Relaxed structures: P213 CoSi(100) on F-43m InP(100)

2 cells of CoSi(100) on 2 of InP(100), with [01-1] along [001]; the film is strained by −4.9% and −4.9% in the plane and +4.9% along its normal. The learned potential PET-MAD placed the film on the substrate, for up to three pairs of terminations. DFT then relaxed up to 6 Å on each side of the interface, with the rest of the substrate held and the rest of the film rigid, and the same atoms of each slab alone.

The interface (24 Co, 16 In, 16 P and 24 Si atoms), relaxed in r2SCAN+rVV10:
80
Lattice="4.162 4.162 0 -4.162 4.162 0 0 0 50.4" pbc="T T F"
P 0.004 6.188 6.608
In -1.606 6.25 8.43
In 1.603 6.253 8.441
P -2.086 4.17 9.842
P 2.081 4.167 9.838
In -0.003 0.025 11.337
In -0.002 4.137 11.333
P 0 2.081 12.801
P 0 6.243 12.801
In -2.081 2.081 14.273
In 2.081 2.081 14.273
P -2.081 4.162 15.744
P 2.081 4.162 15.744
In 0 0 17.216
In 0 4.162 17.216
P 0 2.081 18.687
P 0 6.243 18.687
In -2.081 2.081 20.159
In 2.081 2.081 20.159
P -2.081 4.162 21.63
P 2.081 4.162 21.63
In 0 0 23.102
In 0 4.162 23.102
P 0 2.081 24.573
P 0 6.243 24.573
In 2.064 2.087 26.021
In -2.057 2.09 26.075
P 2.151 4.127 27.529
P -2.003 4.215 27.53
In 0.104 4.447 29.02
In 0.099 8.117 29.013
P -1.007 2.123 30.297
Si 0.657 6.267 31.34
Co -0.127 4.106 31.5
Co 4.034 4.287 31.479
Si 0.862 2.099 31.658
Si 1.985 4.117 32.315
Si -2.21 4.151 32.303
Co -1.395 2.108 32.47
Co -1.288 6.239 32.501
Co 0.748 5.348 33.74
Co 0.743 1.212 33.794
Si -0.105 3.325 33.844
Si -0.08 7.499 33.825
Co -2.216 3.273 34.74
Co 1.952 3.28 34.746
Si -1.355 5.396 34.684
Si 2.789 5.393 34.691
Si 0.723 2.016 36.135
Co -0.122 4.134 36.068
Co 4.041 4.135 36.07
Si 0.72 6.178 36.131
Co -1.326 2.054 37.036
Si -2.179 4.098 36.978
Si 1.983 4.098 36.978
Co -1.326 6.216 37.036
Co 0.75 1.197 38.364
Si -0.106 3.32 38.425
Co 0.75 5.359 38.364
Si -0.106 7.482 38.425
Co -2.211 3.284 39.311
Co 1.951 3.284 39.311
Si -1.365 5.405 39.264
Si 2.797 5.405 39.264
Co -0.133 4.138 40.609
Co 4.029 4.138 40.609
Si 0.721 2.02 40.688
Si 0.721 6.182 40.688
Co -1.332 2.054 41.537
Co -1.332 6.216 41.537
Si -2.174 4.089 41.563
Si 1.988 4.089 41.563
Co 0.706 1.203 42.833
Co 0.706 5.365 42.833
Si -0.135 3.311 43.074
Si -0.135 7.473 43.074
Co -2.207 3.264 43.756
Co 1.955 3.264 43.756
Si -1.393 5.348 43.83
Si 2.769 5.348 43.83

The strained slab of P213 CoSi(100) alone (24 Co and 24 Si atoms), relaxed in r2SCAN+rVV10:
48
Lattice="4.162 4.162 0 -4.162 4.162 0 0 0 25.6" pbc="T T F"
Si 0.731 2.112 6.643
Si 0.731 6.274 6.643
Co -0.08 4.198 6.691
Co 4.082 4.197 6.691
Si -2.162 4.144 7.398
Si 2 4.144 7.399
Co -1.334 2.094 7.61
Co -1.334 6.256 7.61
Co 0.789 1.241 8.9
Si -0.055 3.363 8.911
Co 0.789 5.403 8.9
Si -0.055 7.525 8.911
Co -2.177 3.308 9.847
Co 1.985 3.308 9.847
Si -1.321 5.427 9.787
Si 2.841 5.427 9.787
Si 0.758 2.035 11.227
Co -0.087 4.154 11.169
Co 4.075 4.154 11.169
Si 0.758 6.197 11.227
Co -1.29 2.076 12.136
Si -2.143 4.12 12.078
Si 2.019 4.12 12.078
Co -1.29 6.238 12.136
Co 0.786 1.219 13.464
Si -0.069 3.342 13.525
Co 0.786 5.381 13.464
Si -0.069 7.504 13.525
Co -2.175 3.306 14.411
Co 1.987 3.306 14.411
Si -1.329 5.427 14.364
Si 2.834 5.427 14.364
Co -0.097 4.161 15.709
Co 4.065 4.161 15.709
Si 0.757 2.042 15.788
Si 0.758 6.204 15.788
Co -1.296 2.076 16.636
Co -1.296 6.238 16.636
Si -2.138 4.111 16.663
Si 2.024 4.111 16.663
Co 0.742 1.225 17.933
Co 0.742 5.387 17.933
Si -0.099 3.333 18.174
Si -0.098 7.495 18.174
Co -2.171 3.286 18.856
Co 1.991 3.286 18.856
Si -1.357 5.37 18.93
Si 2.805 5.37 18.93

The interface (24 Co, 16 In, 16 P and 24 Si atoms), relaxed in r2SCAN+rVV10:
80
Lattice="4.162 4.162 0 -4.162 4.162 0 0 0 50.4" pbc="T T F"
In -0.001 0.005 7.481
P 0.001 2.387 7.689
P 0.001 5.946 7.686
In -2.08 6.242 9.241
In 2.078 6.242 9.242
P -2.088 4.161 10.73
P 2.088 4.16 10.73
In 0 0 12.193
In 0 4.162 12.193
P 0 2.081 13.665
P 0 6.243 13.665
In -2.081 2.081 15.136
In 2.081 2.081 15.136
P -2.081 4.162 16.608
P 2.081 4.162 16.608
In 0 0 18.079
In 0 4.162 18.079
P 0 2.081 19.551
P 0 6.243 19.551
In -2.081 2.081 21.022
In 2.081 2.081 21.022
P -2.081 4.162 22.494
P 2.081 4.162 22.494
In 0 0 23.965
In 0 4.162 23.965
P 0.023 2.098 25.45
P 0.016 6.242 25.422
In -2.004 6.198 26.949
In 2.042 6.226 26.93
P 2.141 4.176 28.454
P -2.696 4.284 28.502
In -0.222 3.38 28.875
Si 0.192 1.076 30.596
Co -1.851 4.451 30.616
Co 2.285 4.446 30.651
Si 0.206 5.335 30.796
Si 2.216 2.374 31.439
Si -1.961 2.391 31.489
Co 0.168 3.185 31.619
Co 0.159 7.39 31.689
Co -0.732 1.135 32.905
Co -0.726 5.287 32.919
Si 1.406 4.439 32.984
Si -2.757 4.468 32.985
Si -0.695 3.179 33.837
Si -0.696 7.345 33.844
Co 1.345 2.332 33.897
Co 1.348 6.49 33.901
Co -1.961 4.422 35.222
Co 2.201 4.423 35.219
Si 0.082 1.106 35.286
Si 0.081 5.267 35.288
Si -1.999 2.366 36.133
Si 2.163 2.366 36.133
Co 0.119 3.219 36.19
Co 0.119 7.381 36.19
Co -0.738 1.133 37.519
Co -0.738 5.295 37.519
Si -2.777 4.44 37.579
Si 1.385 4.44 37.579
Si -0.692 3.181 38.418
Si -0.692 7.343 38.418
Co 1.349 2.334 38.466
Co 1.349 6.496 38.466
Si 0.085 1.105 39.842
Co -1.958 4.412 39.764
Co 2.204 4.412 39.764
Si 0.085 5.266 39.842
Si -2.008 2.371 40.718
Si 2.154 2.371 40.718
Co 0.119 3.213 40.691
Co 0.119 7.375 40.691
Co -0.732 1.089 41.987
Co -0.732 5.251 41.987
Si -2.786 4.411 42.229
Si 1.376 4.41 42.229
Co 1.329 2.338 42.91
Co 1.329 6.5 42.91
Si -0.749 3.152 42.985
Si -0.749 7.314 42.985
